Relaxed structures from a DFT study of gaseous Ta(NtBu)F; name: (tert-butylimido)fluorotantalum

They can include metastable forms and fragments. An ion may have rearranged or come apart. Learned potentials proposed many of the starting structures.

The neutral form of Ta(NtBu)F (4 C, 1 F, 9 H, 1 N and 1 Ta atoms, singlet), relaxed in ωB97X-D3(BJ):
16
pbc="F F F"
Ta -1.139 2.846 -0.165
C 0.028 -0.621 -1.36
C -0.1 -0.128 0.087
C -0.974 -1.087 0.906
C 1.286 0.017 0.73
N -0.737 1.172 0.073
H -0.964 -0.692 -1.83
H 0.642 0.077 -1.951
H 0.503 -1.615 -1.39
H -1.976 -1.171 0.458
H -1.086 -0.719 1.937
H -0.52 -2.09 0.939
H 1.906 0.719 0.151
H 1.8 -0.956 0.766
H 1.194 0.403 1.757
F 0.138 3.844 -1.109

The cation of Ta(NtBu)F (4 C, 1 F, 9 H, 1 N and 1 Ta atoms, charge +1, doublet), relaxed in ωB97X-D3(BJ):
16
pbc="F F F"
Ta -1.25 2.762 -0.456
C 0.036 -0.864 -1.388
C -0.09 -0.144 -0.04
C -0.965 -0.936 0.938
C 1.283 0.173 0.561
N -0.768 1.129 -0.293
H -0.953 -1.054 -1.83
H 0.639 -0.274 -2.095
H 0.536 -1.832 -1.237
H -1.962 -1.128 0.513
H -1.078 -0.398 1.892
H -0.49 -1.906 1.147
H 1.889 0.773 -0.134
H 1.82 -0.765 0.763
H 1.182 0.722 1.51
F 0.173 3.742 0.15

The anion of Ta(NtBu)F (4 C, 1 F, 9 H, 1 N and 1 Ta atoms, charge -1, doublet), relaxed in ωB97X-D3(BJ):
16
pbc="F F F"
Ta -0.907 2.927 -0.276
C 0.044 -0.767 -1.347
C -0.032 -0.157 0.065
C -0.98 -1.006 0.934
C 1.373 -0.159 0.696
N -0.53 1.181 -0.01
H -0.955 -0.75 -1.812
H 0.716 -0.163 -1.977
H 0.412 -1.81 -1.327
H -1.991 -0.998 0.496
H -1.049 -0.568 1.943
H -0.634 -2.053 1.02
H 2.056 0.45 0.083
H 1.784 -1.182 0.783
H 1.328 0.294 1.7
F -0.635 4.762 -0.971
